Relaxed crystal structures

CsPbZrF7 (Cmcm), relaxed in r2SCAN:
{"group": "Cmcm", "cell": {"a": 7.261, "b": 11.685, "c": 8.985}, "sites": [["Cs", "4a", 0, 0, 0], ["Pb", "4c", 0, 0.3135, 0.25], ["Zr", "4c", 0, 0.6984, 0.25], ["F", "4c", 0, 0.523, 0.25], ["F", "8f", 0, 0.2915, 0.5249], ["F", "8g", 0.1658, 0.8468, 0.25], ["F", "8g", 0.222, 0.1467, 0.25]]}

CsBaZrF7 (Cmcm), relaxed in r2SCAN:
{"group": "Cmcm", "cell": {"a": 7.543, "b": 11.867, "c": 9.169}, "sites": [["Cs", "4a", 0, 0, 0], ["Ba", "4c", 0, 0.3202, 0.25], ["Zr", "4c", 0, 0.7076, 0.25], ["F", "4c", 0, 0.5347, 0.25], ["F", "8f", 0, 0.2807, 0.5296], ["F", "8g", 0.1606, 0.8536, 0.25], ["F", "8g", 0.2335, 0.1548, 0.25]]}

CsZrF5 (P4/mmm), relaxed in r2SCAN:
{"group": "P4/mmm", "cell": {"a": 6.043, "c": 4.188}, "sites": [["Zr", "1a", 0, 0, 0], ["Cs", "1d", 0.5, 0.5, 0.5], ["F", "1b", 0, 0, 0.5], ["F", "4j", 0.2321, 0.2321, 0]]}

CsZrF5 (Imma), relaxed in r2SCAN:
{"group": "Imma", "cell": {"a": 6.798, "b": 5.8, "c": 14.213}, "sites": [["Zr", "4e", 0, 0.25, 0.1098], ["Cs", "4e", 0, 0.25, 0.6151], ["F", "4a", 0, 0, 0], ["F", "8h", 0, -0.0006, 0.201], ["F", "8i", 0.288, 0.25, 0.0857]]}
